Relaxed structures: I-42d CaGeN2(001) on P63mc GaN(11-20)

1 cell of CaGeN2(001) on 1 of GaN(11-20), with [010] along [0001]; the film is strained by +1.4% and −4.7% in the plane and +3.5% along its normal. The learned potential PET-MAD placed the film on the substrate, for up to three pairs of terminations. DFT then relaxed up to 6 Å on each side of the interface, with the rest of the substrate held and the rest of the film rigid, and the same atoms of each slab alone.

The strained slab of I-42d CaGeN2(001) alone (11 Ca, 11 Ge and 22 N atoms), relaxed in r2SCAN+rVV10:
44
Lattice="5.1828 0 0 0 5.512 0 0 0 33.6" pbc="T T F"
N 0.955 4.767 7.057
Ca 2.99 4.005 7.391
Ge 0.482 0.78 7.753
N 1.53 2.136 8.413
N 4.124 0.333 8.638
Ca 0.367 3.959 9.438
Ge 2.819 1.308 9.471
N 3.687 2.751 10.277
N 1.92 0.003 10.471
Ca 0.164 1.273 11.281
Ge 2.814 4.078 11.275
N 1.495 3.099 12.144
N 4.084 4.978 12.252
Ca 2.803 1.269 13.122
Ge 0.211 4.025 13.116
N 4.503 2.649 14.024
N 1.102 5.401 14.025
Ge 0.211 1.268 14.931
Ca 2.803 4.024 14.928
N 4.095 0.329 15.85
N 1.508 2.208 15.851
Ge 2.803 1.268 16.773
Ca 0.212 4.025 16.779
N 3.693 2.645 17.682
N 1.912 5.405 17.681
Ca 0.211 1.268 18.585
Ge 2.803 4.024 18.588
N 1.503 3.085 19.507
N 4.099 4.964 19.508
Ca 2.803 1.269 20.437
Ge 0.211 4.025 20.43
N 4.505 2.652 21.35
N 1.103 5.41 21.318
Ge 0.22 1.265 22.244
Ca 2.79 4.027 22.233
N 4.113 0.331 23.178
N 1.53 2.195 23.15
Ge 2.812 1.252 24.094
Ca 0.146 3.981 24.154
N 3.641 2.638 25.052
N 1.987 5.42 25.069
Ge 2.418 3.779 25.837
Ca 0.198 1.259 26.183
N 0.929 3.289 26.572
